Relaxed structures from a DFT study of tricarbonyl(1,3-cyclohexadiene)ruthenium adsorbed on Si(100)-(2×1), with one OH and one H on each dimer, and every OH on the same side of the row

They can include metastable forms and reference structures, such as a clean host or a free molecule. Learned potentials proposed many of the starting structures, and made any amorphous part.

A slab (C9H32O7RuSi56), relaxed in r2SCAN+rVV10 with the first 32 atoms held:
105
Lattice="10.8715 0 0 0 10.8715 0 0 0 32" pbc="T T F"
H 0.806 0.806 5.006
H 6.239 0.804 5
H 1.912 1.912 5.006
H 7.35 1.914 5
H 3.524 3.524 5.006
H 8.957 3.522 5
H 4.63 4.63 5.006
H 10.068 4.632 5
H 0.804 6.239 5
H 6.242 6.242 5.006
H 7.348 7.348 5.006
H 1.914 7.35 5
H 3.522 8.957 5
H 8.959 8.959 5.006
H 4.632 10.068 5
H 10.066 10.066 5.006
Si 0 0 5.928
Si 5.436 0 5.928
Si 2.718 2.718 5.928
Si 8.154 2.718 5.928
Si 0 5.436 5.928
Si 5.436 5.436 5.928
Si 2.718 8.154 5.928
Si 8.154 8.154 5.928
Si 4.077 1.359 7.287
Si 9.513 1.359 7.287
Si 1.359 4.077 7.287
Si 6.795 4.077 7.287
Si 4.077 6.795 7.287
Si 9.513 6.795 7.287
Si 1.359 9.513 7.287
Si 6.795 9.513 7.287
Si 8.129 0.022 8.644
Si 5.45 2.691 8.646
Si 10.851 2.743 8.642
Si 8.181 5.421 8.644
Si 2.695 5.455 8.644
Si 0.017 8.124 8.644
Si 5.414 8.179 8.641
Si 2.746 10.858 8.645
Si 1.371 1.377 9.922
Si 4.063 4.067 9.929
Si 6.8 6.806 9.919
Si 9.5 9.5 9.92
Si 6.787 1.352 10.081
Si 9.519 4.081 10.078
Si 1.355 6.785 10.08
Si 4.088 9.522 10.078
Si 5.465 5.408 11.211
Si 0.031 10.844 11.196
Si 2.704 2.732 11.289
Si 8.134 8.165 11.271
Si 2.729 8.15 11.449
Si 8.157 2.714 11.456
Si 0.009 5.423 11.497
Si 5.442 10.867 11.505
Si 9.602 1.263 12.638
Si 4.008 1.431 12.746
Si 6.734 4.131 12.723
Si 4.163 6.704 12.652
Si 9.438 6.856 12.716
Si 1.308 9.572 12.702
Si 1.415 4.016 12.821
Si 6.857 9.449 12.806
Si 2.213 0.487 13.94
Si 7.655 5.927 13.935
Si 10.375 8.654 13.89
Si 8.703 10.399 13.949
Si 0.461 2.156 13.952
Si 4.936 3.228 13.951
Si 3.254 4.977 13.968
Si 5.905 7.598 13.95
H 2.564 0.104 15.342
H 8.009 5.553 15.339
H 10.742 8.264 15.279
H 5.321 2.868 15.35
O 8.403 0.048 15.5
O 10.712 2.349 15.487
O 2.924 5.552 15.497
O 5.271 7.82 15.482
H 8.91 0.833 15.747
H 3.568 6.214 15.785
H 10.859 3.194 15.927
H 5.902 8.097 16.157
H 1.929 8.317 16.418
O 10.819 5.072 16.488
H 0.2 10.13 16.863
C 10.743 6.027 17.125
O 7.792 8.173 17.199
C 1.593 8.542 17.424
C 8.861 7.966 17.569
C 0.633 9.551 17.671
Ru 10.631 7.602 18.189
H 2.549 6.868 18.368
C 1.95 7.753 18.565
C 0.169 9.63 19.024
H 10.19 10.28 19.202
C 10.225 6.819 19.883
C 2.209 8.438 19.89
H 3.219 8.863 19.877
C 1.167 9.534 20.159
H 1.655 10.507 20.283
H 2.201 7.693 20.688
O 10.038 6.392 20.928
H 0.634 9.339 21.091

A slab (C9H32O7RuSi56), relaxed in r2SCAN+rVV10 with the first 32 atoms held:
105
Lattice="10.8715 0 0 0 10.8715 0 0 0 32" pbc="T T F"
H 0.806 0.806 5.006
H 6.239 0.804 5
H 1.912 1.912 5.006
H 7.35 1.914 5
H 3.524 3.524 5.006
H 8.957 3.522 5
H 4.63 4.63 5.006
H 10.068 4.632 5
H 0.804 6.239 5
H 6.242 6.242 5.006
H 7.348 7.348 5.006
H 1.914 7.35 5
H 3.522 8.957 5
H 8.959 8.959 5.006
H 4.632 10.068 5
H 10.066 10.066 5.006
Si 0 0 5.928
Si 5.436 0 5.928
Si 2.718 2.718 5.928
Si 8.154 2.718 5.928
Si 0 5.436 5.928
Si 5.436 5.436 5.928
Si 2.718 8.154 5.928
Si 8.154 8.154 5.928
Si 4.077 1.359 7.287
Si 9.513 1.359 7.287
Si 1.359 4.077 7.287
Si 6.795 4.077 7.287
Si 4.077 6.795 7.287
Si 9.513 6.795 7.287
Si 1.359 9.513 7.287
Si 6.795 9.513 7.287
Si 8.132 0.026 8.643
Si 5.46 2.705 8.645
Si 10.847 2.74 8.644
Si 8.168 5.411 8.644
Si 2.698 5.459 8.646
Si 0.03 8.135 8.642
Si 5.411 8.175 8.644
Si 2.735 10.843 8.642
Si 1.351 1.349 9.918
Si 4.084 4.088 9.93
Si 6.778 6.784 9.925
Si 9.524 9.521 9.915
Si 6.799 1.369 10.078
Si 9.507 4.076 10.077
Si 1.368 6.801 10.082
Si 4.069 9.506 10.081
Si 2.741 2.687 11.214
Si 8.183 8.126 11.201
Si 10.869 0.003 11.263
Si 5.424 5.444 11.287
Si 5.435 0.002 11.454
Si 8.155 2.722 11.492
Si 0.004 5.434 11.459
Si 2.725 8.146 11.503
Si 6.877 9.423 12.636
Si 4.018 1.418 12.728
Si 1.437 3.98 12.657
Si 9.45 6.854 12.716
Si 1.293 9.584 12.739
Si 9.576 1.297 12.764
Si 6.729 4.15 12.751
Si 4.134 6.728 12.812
Si 2.221 0.507 13.946
Si 5.976 7.69 13.946
Si 10.353 8.662 13.922
Si 8.615 10.341 13.915
Si 0.52 2.234 13.951
Si 4.936 3.211 13.952
Si 3.176 4.874 13.954
Si 7.664 5.947 13.952
H 2.594 0.144 15.348
H 8.065 5.592 15.344
H 10.676 8.315 15.338
H 5.285 2.833 15.355
O 7.983 10.618 15.439
O 0.09 2.707 15.484
O 2.477 5.083 15.45
O 5.609 8.274 15.462
H 2.966 7.947 15.818
H 6.216 8.965 15.759
H 0.676 3.367 15.875
H 8.505 0.293 16.035
H 2.978 5.497 16.173
H 0.912 6.803 16.811
C 2.635 8.146 16.831
O 5.887 5.758 17.302
C 1.49 7.516 17.384
H 4.354 9.284 17.388
C 4.906 6.182 17.719
C 3.391 8.939 17.747
H 2.398 10.778 18.174
Ru 3.264 6.824 18.469
C 2.675 9.861 18.709
C 2.624 5.051 18.781
C 1.265 7.778 18.772
O 2.193 4.005 18.969
H 0.528 9.76 19.061
H 0.497 7.184 19.255
C 1.43 9.186 19.303
H 3.363 10.165 19.499
C 3.902 7.245 20.224
H 1.489 9.156 20.393
O 4.249 7.553 21.27

A slab (C9H32O7RuSi56), relaxed in r2SCAN+rVV10 with the first 32 atoms held:
105
Lattice="10.8715 0 0 0 10.8715 0 0 0 32" pbc="T T F"
H 0.806 0.806 5.006
H 6.239 0.804 5
H 1.912 1.912 5.006
H 7.35 1.914 5
H 3.524 3.524 5.006
H 8.957 3.522 5
H 4.63 4.63 5.006
H 10.068 4.632 5
H 0.804 6.239 5
H 6.242 6.242 5.006
H 7.348 7.348 5.006
H 1.914 7.35 5
H 3.522 8.957 5
H 8.959 8.959 5.006
H 4.632 10.068 5
H 10.066 10.066 5.006
Si 0 0 5.928
Si 5.436 0 5.928
Si 2.718 2.718 5.928
Si 8.154 2.718 5.928
Si 0 5.436 5.928
Si 5.436 5.436 5.928
Si 2.718 8.154 5.928
Si 8.154 8.154 5.928
Si 4.077 1.359 7.287
Si 9.513 1.359 7.287
Si 1.359 4.077 7.287
Si 6.795 4.077 7.287
Si 4.077 6.795 7.287
Si 9.513 6.795 7.287
Si 1.359 9.513 7.287
Si 6.795 9.513 7.287
Si 8.129 0.022 8.644
Si 5.45 2.691 8.646
Si 10.851 2.742 8.642
Si 8.182 5.42 8.644
Si 2.695 5.455 8.644
Si 0.016 8.124 8.644
Si 5.414 8.179 8.641
Si 2.746 10.858 8.645
Si 1.371 1.376 9.922
Si 4.063 4.066 9.928
Si 6.801 6.806 9.919
Si 9.5 9.5 9.921
Si 6.787 1.351 10.082
Si 9.519 4.08 10.079
Si 1.354 6.785 10.079
Si 4.088 9.522 10.078
Si 5.466 5.407 11.21
Si 0.031 10.843 11.197
Si 2.704 2.731 11.288
Si 8.134 8.164 11.272
Si 2.729 8.149 11.449
Si 8.157 2.713 11.457
Si 0.008 5.423 11.497
Si 5.443 10.866 11.505
Si 9.601 1.261 12.64
Si 4.162 6.702 12.649
Si 4.008 1.43 12.745
Si 6.734 4.13 12.724
Si 9.438 6.855 12.718
Si 1.308 9.571 12.703
Si 1.415 4.015 12.819
Si 6.857 9.448 12.808
Si 2.214 0.486 13.94
Si 7.654 5.927 13.936
Si 5.902 7.597 13.949
Si 10.378 8.652 13.894
Si 0.462 2.156 13.951
Si 4.936 3.228 13.951
Si 3.253 4.976 13.966
Si 8.703 10.396 13.951
H 2.566 0.102 15.342
H 5.319 2.867 15.35
H 8.008 5.552 15.341
H 10.752 8.261 15.281
O 8.401 0.048 15.501
O 10.712 2.355 15.485
O 2.919 5.55 15.495
O 5.261 7.82 15.477
H 8.905 0.835 15.748
H 3.561 6.213 15.784
H 0 3.196 15.927
H 5.889 8.097 16.154
O 10.822 5.061 16.526
H 1.932 8.302 16.492
H 0.187 10.118 16.863
C 10.726 6.02 17.153
O 7.764 8.173 17.16
C 8.827 7.963 17.546
C 1.565 8.539 17.485
C 0.596 9.549 17.691
Ru 10.582 7.604 18.204
H 2.497 6.88 18.48
C 1.889 7.765 18.646
C 0.089 9.641 19.027
H 10.103 10.291 19.17
C 10.124 6.828 19.888
C 2.106 8.47 19.969
H 3.113 8.903 19.975
C 1.047 9.559 20.196
H 1.525 10.536 20.332
H 2.084 7.736 20.777
O 9.9 6.404 20.928
H 0.482 9.364 21.109

A slab (C9H32O7RuSi56), relaxed in r2SCAN+rVV10 with the first 32 atoms held:
105
Lattice="10.8715 0 0 0 10.8715 0 0 0 32" pbc="T T F"
H 0.806 0.806 5.006
H 6.239 0.804 5
H 1.912 1.912 5.006
H 7.35 1.914 5
H 3.524 3.524 5.006
H 8.957 3.522 5
H 4.63 4.63 5.006
H 10.068 4.632 5
H 0.804 6.239 5
H 6.242 6.242 5.006
H 7.348 7.348 5.006
H 1.914 7.35 5
H 3.522 8.957 5
H 8.959 8.959 5.006
H 4.632 10.068 5
H 10.066 10.066 5.006
Si 0 0 5.928
Si 5.436 0 5.928
Si 2.718 2.718 5.928
Si 8.154 2.718 5.928
Si 0 5.436 5.928
Si 5.436 5.436 5.928
Si 2.718 8.154 5.928
Si 8.154 8.154 5.928
Si 4.077 1.359 7.287
Si 9.513 1.359 7.287
Si 1.359 4.077 7.287
Si 6.795 4.077 7.287
Si 4.077 6.795 7.287
Si 9.513 6.795 7.287
Si 1.359 9.513 7.287
Si 6.795 9.513 7.287
Si 8.131 0.025 8.641
Si 5.463 2.705 8.645
Si 10.847 2.739 8.645
Si 8.17 5.408 8.644
Si 2.697 5.46 8.643
Si 0.029 8.137 8.643
Si 5.412 8.175 8.644
Si 2.732 10.845 8.644
Si 1.346 1.349 9.925
Si 4.087 4.092 9.925
Si 6.783 6.783 9.923
Si 9.521 9.524 9.916
Si 6.804 1.369 10.077
Si 9.505 4.071 10.082
Si 1.366 6.798 10.079
Si 4.069 9.506 10.078
Si 2.746 2.692 11.207
Si 8.186 8.123 11.202
Si 10.853 0.01 11.274
Si 5.426 5.449 11.283
Si 5.44 -0.001 11.448
Si 8.158 2.713 11.503
Si 0.005 5.431 11.459
Si 2.724 8.144 11.497
Si 6.878 9.42 12.633
Si 4.022 1.417 12.713
Si 1.447 3.985 12.654
Si 6.723 4.145 12.744
Si 9.451 6.849 12.72
Si 1.282 9.573 12.725
Si 9.572 1.296 12.804
Si 4.141 6.738 12.808
Si 2.218 0.497 13.906
Si 4.926 3.209 13.946
Si 7.656 5.941 13.943
Si 10.359 8.65 13.937
Si 8.607 10.319 13.939
Si 0.543 2.243 13.955
Si 3.187 4.892 13.952
Si 5.982 7.692 13.955
H 2.589 0.107 15.293
H 5.28 2.833 15.349
H 8.038 5.588 15.345
H 10.699 8.28 15.347
O 0.218 2.754 15.505
O 2.604 5.145 15.494
O 5.683 8.27 15.488
O 7.942 10.539 15.458
H 6.3 8.973 15.737
H 0.73 3.526 15.775
H 2.715 6.032 15.854
H 8.549 10.847 16.142
O 2.678 8.033 16.184
H 4.724 10.835 16.432
H 2.88 1.51 17.045
C 2.413 8.78 17.016
O 10.26 0.184 17.276
C 4.691 0.315 17.466
H 5.394 1.154 17.524
C 0.375 10.673 17.725
C 3.298 0.82 17.771
H 5.337 9.153 17.889
Ru 2.008 9.987 18.429
C 5.098 10.067 18.435
H 6.003 10.347 18.988
C 2.889 1.012 19.129
H 2.242 1.822 19.442
C 3.993 9.771 19.426
C 1.092 8.758 19.575
H 4.147 8.895 20.049
C 3.261 10.849 20.019
O 0.574 8.009 20.271
H 2.912 10.834 21.044

A slab (C9H32O7RuSi56), relaxed in r2SCAN+rVV10 with the first 32 atoms held:
105
Lattice="10.8715 0 0 0 10.8715 0 0 0 32" pbc="T T F"
H 0.806 0.806 5.006
H 6.239 0.804 5
H 1.912 1.912 5.006
H 7.35 1.914 5
H 3.524 3.524 5.006
H 8.957 3.522 5
H 4.63 4.63 5.006
H 10.068 4.632 5
H 0.804 6.239 5
H 6.242 6.242 5.006
H 7.348 7.348 5.006
H 1.914 7.35 5
H 3.522 8.957 5
H 8.959 8.959 5.006
H 4.632 10.068 5
H 10.066 10.066 5.006
Si 0 0 5.928
Si 5.436 0 5.928
Si 2.718 2.718 5.928
Si 8.154 2.718 5.928
Si 0 5.436 5.928
Si 5.436 5.436 5.928
Si 2.718 8.154 5.928
Si 8.154 8.154 5.928
Si 4.077 1.359 7.287
Si 9.513 1.359 7.287
Si 1.359 4.077 7.287
Si 6.795 4.077 7.287
Si 4.077 6.795 7.287
Si 9.513 6.795 7.287
Si 1.359 9.513 7.287
Si 6.795 9.513 7.287
Si 8.13 0.024 8.642
Si 5.461 2.691 8.645
Si 10.862 2.736 8.643
Si 8.169 5.418 8.643
Si 2.694 5.46 8.642
Si 0.018 8.134 8.646
Si 5.419 8.165 8.645
Si 2.733 10.864 8.644
Si 4.073 4.073 9.915
Si 6.786 6.78 9.946
Si 9.505 9.516 9.924
Si 1.367 1.373 9.953
Si 4.079 9.521 10.05
Si 6.8 1.358 10.085
Si 9.522 4.08 10.055
Si 1.355 6.791 10.078
Si 8.151 8.151 11.247
Si 10.87 10.87 11.249
Si 2.738 2.744 11.277
Si 5.426 5.391 11.264
Si 2.721 8.173 11.439
Si 8.192 2.716 11.457
Si 10.86 5.429 11.472
Si 5.436 10.853 11.465
Si 9.586 1.286 12.748
Si 4.01 1.409 12.718
Si 1.391 3.988 12.746
Si 6.777 4.133 12.719
Si 4.16 6.762 12.679
Si 9.446 6.869 12.725
Si 6.865 9.441 12.737
Si 1.285 9.568 12.715
Si 2.229 0.465 13.937
Si 7.665 5.945 13.948
Si 10.365 8.658 13.942
Si 0.516 2.173 14.003
Si 2.779 5.407 13.999
Si 5.923 7.65 13.964
Si 8.654 10.361 13.97
Si 5.441 2.721 14.057
H 6.346 1.74 14.712
O 1.744 6.305 14.907
O 3.757 4.661 15.173
H 2.612 0.038 15.314
H 8.095 5.574 15.327
C 4.765 3.874 15.431
H 2.128 7.002 15.449
H 10.709 8.325 15.355
O 5.301 8.019 15.452
O 8.223 10.68 15.535
O 0.205 2.511 15.588
H 10.188 2.779 15.849
H 8.35 0.702 15.872
H 5.902 8.02 16.205
H 2.803 2.07 16.396
O 8.304 2.622 16.531
C 7.261 3.084 16.781
H 2.046 4.111 17.111
Ru 5.612 3.836 17.248
H 4.883 1.031 17.334
C 3.007 2.197 17.462
C 6.302 5.586 17.466
C 4.481 1.966 17.717
O 6.659 6.668 17.66
C 2.572 3.595 17.915
H 2.42 1.42 17.966
C 3.765 4.409 18.363
H 3.573 5.466 18.525
H 1.858 3.52 18.745
C 5.092 2.482 18.911
C 4.711 3.798 19.258
H 5.872 1.956 19.448
H 5.185 4.321 20.079
